Relaxed structures: P63/mcm Ti5Si3(10-10) on Pca21 ZrO2(110)

1 cell of Ti5Si3(10-10) on 1 of ZrO2(110), with [0001] along [001]; the film is strained by −0.4% and −1.8% in the plane and +0.9% along its normal. The learned potential PET-MAD placed the film on the substrate, for up to three pairs of terminations. DFT then relaxed up to 6 Å on each side of the interface, with the rest of the substrate held and the rest of the film rigid, and the same atoms of each slab alone.

The interface (40 O, 12 Si, 20 Ti and 20 Zr atoms), relaxed in r2SCAN+rVV10:
92
Lattice="5.0854 0 0 0 7.3101 0 0 0 43.2" pbc="T T F"
O 3.441 0.464 6.845
O 1.215 3.359 6.812
O 3.852 3.262 7.019
Zr 5.019 1.582 7.293
Zr 0.037 4.946 7.261
O 0.856 6.869 7.354
O 3.312 5.369 8.174
Zr 2.553 3.383 8.597
Zr 2.57 7.21 8.61
O 1.28 1.692 8.922
O 3.845 1.618 9.042
O 0.772 4.556 9.034
O 1.264 6.861 10.415
O 3.262 3.972 10.463
O 3.811 6.755 10.578
Zr 0.03 1.262 10.729
Zr 5.068 5.088 10.873
O 0.712 3.098 11.329
O 3.252 1.59 11.78
Zr 2.551 6.93 12.293
Zr 2.551 3.395 12.418
O 1.272 5.247 12.544
O 0.709 0.697 12.639
O 3.814 5.114 12.672
O 3.252 0.184 14.122
O 1.272 3.077 14.089
O 3.814 2.944 14.217
Zr 0.008 4.796 14.343
Zr 0.008 1.261 14.468
O 0.709 6.601 14.98
O 3.252 5.098 15.433
Zr 2.551 3.129 15.945
Zr 2.551 6.904 16.07
O 1.272 1.446 16.196
O 3.814 1.312 16.324
O 0.709 4.205 16.291
O 1.272 6.585 17.741
O 3.252 3.693 17.774
O 3.814 6.452 17.869
Zr 0.008 0.994 17.995
Zr 0.008 4.769 18.12
O 0.709 2.799 18.633
O 3.263 1.308 19.031
Zr 2.53 6.637 19.546
Zr 2.54 3.073 19.731
O 1.267 4.95 19.828
O 0.795 0.481 19.967
O 3.804 4.795 20.005
O 3.422 7.207 21.27
O 3.824 2.647 21.487
O 1.298 2.852 21.488
Zr 5.071 4.436 21.638
Zr 0.013 1.018 21.828
O 0.667 6.243 22.236
O 3.459 4.761 23.001
Zr 2.524 6.569 23.008
Zr 2.569 2.825 23.401
O 1.33 1.075 23.509
O 3.818 1.06 23.646
O 0.719 3.866 23.93
Ti 0.091 2.029 25.05
Ti 3.978 4.791 25.191
Ti 2.623 0.392 25.312
Ti 1.393 4.81 25.611
Si 2.784 2.731 26.129
Si 0.063 6.955 26.068
Si 0.061 3.4 27.322
Si 2.773 6.209 27.389
Ti 1.394 1.152 27.759
Ti 3.937 1.17 27.804
Ti 2.628 3.916 28.373
Ti 0.187 5.713 28.37
Si 0.15 0.385 29.931
Si 2.641 1.932 29.933
Ti 0.098 3.034 29.908
Ti 2.69 6.598 29.928
Ti 2.669 3.891 31.562
Ti 0.121 5.743 31.567
Ti 1.395 1.161 32.064
Ti 3.939 1.162 32.064
Si 0.127 3.384 32.476
Si 2.668 6.248 32.475
Si 2.666 2.577 33.848
Si 0.123 7.056 33.851
Ti 1.396 4.818 34.26
Ti 3.939 4.816 34.264
Ti 2.665 0.221 34.818
Ti 0.124 2.102 34.815
Ti 2.669 2.967 36.292
Ti 0.121 6.67 36.294
Si 0.128 4.054 36.425
Si 2.662 5.582 36.425

The strained slab of P63/mcm Ti5Si3(10-10) alone (12 Si and 20 Ti atoms), relaxed in r2SCAN+rVV10:
32
Lattice="5.0854 0 0 0 7.3101 0 0 0 25.6" pbc="T T F"
Ti 2.666 0.175 7.188
Ti 0.124 2.201 7.189
Ti 1.395 4.844 7.608
Ti 3.939 4.843 7.609
Si 2.666 2.611 7.888
Si 0.124 7.075 7.892
Si 0.125 3.436 9.406
Si 2.667 6.251 9.405
Ti 1.396 1.188 9.721
Ti 3.938 1.189 9.72
Ti 2.668 3.907 10.288
Ti 0.125 5.78 10.29
Si 0.124 0.417 11.896
Si 2.667 1.961 11.896
Ti 0.125 3.05 11.906
Ti 2.667 6.639 11.906
Ti 2.67 3.92 13.531
Ti 0.122 5.772 13.537
Ti 1.395 1.19 14.034
Ti 3.939 1.191 14.033
Si 0.127 3.413 14.445
Si 2.668 6.277 14.445
Si 2.666 2.606 15.818
Si 0.123 7.085 15.821
Ti 1.396 4.847 16.23
Ti 3.939 4.844 16.234
Ti 2.665 0.25 16.787
Ti 0.124 2.131 16.785
Ti 2.669 2.996 18.261
Ti 0.121 6.698 18.264
Si 0.129 4.083 18.395
Si 2.663 5.611 18.394

The interface (40 O, 12 Si, 20 Ti and 20 Zr atoms), relaxed in r2SCAN+rVV10:
92
Lattice="5.0854 0 0 0 7.3101 0 0 0 44.8" pbc="T T F"
O 2.822 5.507 7.213
Zr 2.353 3.627 7.98
O 3.853 1.583 8.083
O 1.371 1.667 8.101
Zr 2.623 7.285 8.145
O 0.573 4.38 8.244
O 1.244 6.842 9.601
Zr 0.017 1.344 9.718
O 3.165 4.057 9.684
O 3.82 6.774 9.777
Zr 0.008 5.056 10.039
O 0.665 3.089 10.562
O 3.212 1.618 10.928
Zr 2.52 6.98 11.516
Zr 2.534 3.383 11.645
O 0.701 0.701 11.822
O 1.275 5.254 11.753
O 3.812 5.104 11.868
O 3.252 0.184 13.317
O 1.272 3.077 13.284
O 3.814 2.944 13.412
Zr 0.008 4.796 13.539
Zr 0.008 1.261 13.664
O 0.709 6.601 14.176
O 3.252 5.098 14.628
Zr 2.551 3.129 15.14
Zr 2.551 6.904 15.265
O 1.272 1.446 15.391
O 3.814 1.312 15.519
O 0.709 4.205 15.486
O 1.272 6.585 16.936
O 3.252 3.693 16.969
O 3.814 6.452 17.064
Zr 0.008 0.994 17.191
Zr 0.008 4.769 17.316
O 0.709 2.799 17.828
O 3.252 1.297 18.28
Zr 2.551 6.637 18.792
Zr 2.551 3.102 18.917
O 1.272 4.954 19.043
O 0.709 0.403 19.138
O 3.814 4.821 19.171
O 1.264 2.799 20.565
O 3.247 7.161 20.627
O 3.798 2.672 20.725
Zr 0.006 4.504 20.84
Zr 5.055 0.975 20.921
O 0.676 6.31 21.536
O 3.288 4.822 22.023
Zr 2.513 2.87 22.475
O 1.295 1.152 22.584
Zr 2.515 6.592 22.634
O 0.708 3.904 22.744
O 3.753 1.045 22.805
Zr 0.059 0.572 24.237
O 3.081 3.444 24.381
O 1.226 6.237 24.366
O 3.739 6.303 24.482
Zr 4.936 4.476 24.557
O 0.612 2.499 24.997
Ti 2.272 3.519 26.202
Ti 3.6 6.482 26.533
Ti 4.865 1.867 26.644
Ti 1.058 6.357 26.763
Si 2.324 1.245 27.295
Si 4.752 4.28 27.321
Si 2.409 4.951 28.517
Si 4.877 0.425 28.69
Ti 1.04 2.74 28.997
Ti 3.589 2.702 29.078
Ti 4.914 5.44 29.606
Ti 2.324 7.262 29.59
Ti 2.343 4.575 31.143
Ti 4.848 0.826 31.196
Si 2.294 1.924 31.179
Si 4.891 3.48 31.185
Ti 4.867 5.43 32.812
Ti 2.318 7.282 32.817
Ti 1.05 2.701 33.314
Ti 3.592 2.7 33.314
Si 4.865 0.477 33.725
Si 2.324 4.923 33.725
Si 2.32 1.285 35.101
Si 4.863 4.116 35.098
Ti 1.05 6.354 35.514
Ti 3.593 6.357 35.51
Ti 4.862 1.76 36.067
Ti 2.321 3.641 36.065
Ti 2.318 0.898 37.544
Ti 4.866 4.506 37.541
Si 2.326 5.593 37.675
Si 4.86 7.121 37.674

The interface (40 O, 12 Si, 20 Ti and 20 Zr atoms), relaxed in r2SCAN+rVV10:
92
Lattice="5.0854 0 0 0 7.3101 0 0 0 43.2" pbc="T T F"
O 3.441 0.464 6.617
O 1.215 3.359 6.584
O 3.852 3.262 6.791
Zr 0.037 4.946 7.033
Zr 5.019 1.582 7.065
O 0.856 6.869 7.126
O 3.312 5.369 7.946
Zr 2.553 3.383 8.369
Zr 2.57 7.21 8.382
O 1.28 1.692 8.694
O 3.845 1.618 8.814
O 0.772 4.556 8.806
O 3.262 3.972 10.235
O 1.264 6.861 10.187
O 3.811 6.755 10.35
Zr 0.03 1.262 10.501
Zr 5.068 5.088 10.645
O 0.712 3.098 11.101
O 3.252 1.59 11.552
Zr 2.551 6.93 12.065
Zr 2.551 3.395 12.19
O 1.272 5.247 12.316
O 0.709 0.697 12.411
O 3.814 5.114 12.444
O 3.252 0.184 13.894
O 1.272 3.077 13.861
O 3.814 2.944 13.989
Zr 0.008 4.796 14.115
Zr 0.008 1.261 14.24
O 0.709 6.601 14.752
O 3.252 5.098 15.204
Zr 2.551 3.129 15.717
Zr 2.551 6.904 15.842
O 1.272 1.446 15.968
O 3.814 1.312 16.096
O 0.709 4.205 16.063
O 3.252 3.693 17.546
O 1.272 6.585 17.513
O 3.814 6.452 17.641
Zr 0.008 0.994 17.767
Zr 0.008 4.769 17.892
O 0.709 2.799 18.404
O 3.279 1.296 18.877
Zr 2.55 6.619 19.355
Zr 2.525 3.1 19.5
O 1.265 4.976 19.589
O 0.762 0.437 19.724
O 3.816 4.789 19.756
O 1.241 2.9 21.18
O 3.284 7.12 21.197
O 3.772 2.593 21.305
Zr 5.044 0.95 21.503
Zr 5.013 4.491 21.463
O 0.65 6.238 22.069
O 3.242 4.736 22.533
O 1.323 1.127 22.926
Zr 2.484 2.784 23.015
Zr 2.441 6.602 23.068
O 3.714 1.054 23.594
O 0.807 3.884 23.589
Ti 0.87 4.331 25.418
Ti 3.674 0.758 25.5
Si 3.394 5.48 25.53
Si 1.15 6.921 25.562
Ti 1.017 1.603 27.136
Ti 3.515 3.466 27.084
Ti 4.811 6.195 27.624
Ti 2.274 6.187 27.733
Si 3.57 1.12 28.05
Si 0.963 3.961 28.019
Si 0.974 0.316 29.445
Si 3.574 4.753 29.438
Ti 2.269 2.543 29.823
Ti 4.816 2.538 29.846
Ti 1.008 5.264 30.361
Ti 3.533 7.115 30.367
Ti 0.997 0.641 31.986
Si 3.541 1.77 31.986
Si 1 3.304 31.985
Ti 3.545 4.434 31.987
Ti 1 5.253 33.59
Ti 3.542 7.127 33.586
Ti 2.271 2.538 34.158
Ti 4.814 2.535 34.159
Si 1.001 0.286 34.484
Si 3.545 4.787 34.485
Si 3.541 1.114 36.003
Si 0.999 3.957 36.009
Ti 2.27 6.191 36.266
Ti 4.813 6.193 36.268
Ti 0.997 1.535 36.695
Ti 3.542 3.537 36.694

The strained slab of P63/mcm Ti5Si3(10-10) alone (12 Si and 20 Ti atoms), relaxed in r2SCAN+rVV10:
32
Lattice="5.0854 0 0 0 7.3101 0 0 0 25.6" pbc="T T F"
Si 3.452 5.419 7.174
Si 1.082 6.934 7.174
Ti 3.578 0.725 7.312
Ti 0.956 4.318 7.313
Ti 0.999 1.583 8.81
Ti 3.534 3.461 8.81
Ti 4.81 6.177 9.308
Ti 2.267 6.176 9.364
Si 3.546 1.106 9.769
Si 0.987 3.938 9.769
Si 0.982 0.293 11.139
Si 3.553 4.751 11.139
Ti 2.267 2.522 11.547
Ti 4.809 2.522 11.551
Ti 1 5.253 12.072
Ti 3.535 7.101 12.071
Ti 0.993 0.625 13.69
Si 3.537 1.754 13.69
Si 0.997 3.289 13.689
Ti 3.541 4.418 13.691
Ti 0.997 5.238 15.294
Ti 3.538 7.111 15.29
Ti 2.267 2.522 15.862
Ti 4.81 2.519 15.863
Si 0.998 0.27 16.188
Si 3.542 4.771 16.188
Si 3.537 1.098 17.707
Si 0.996 3.942 17.713
Ti 2.266 6.176 17.97
Ti 4.81 6.178 17.972
Ti 0.993 1.52 18.399
Ti 3.538 3.521 18.398
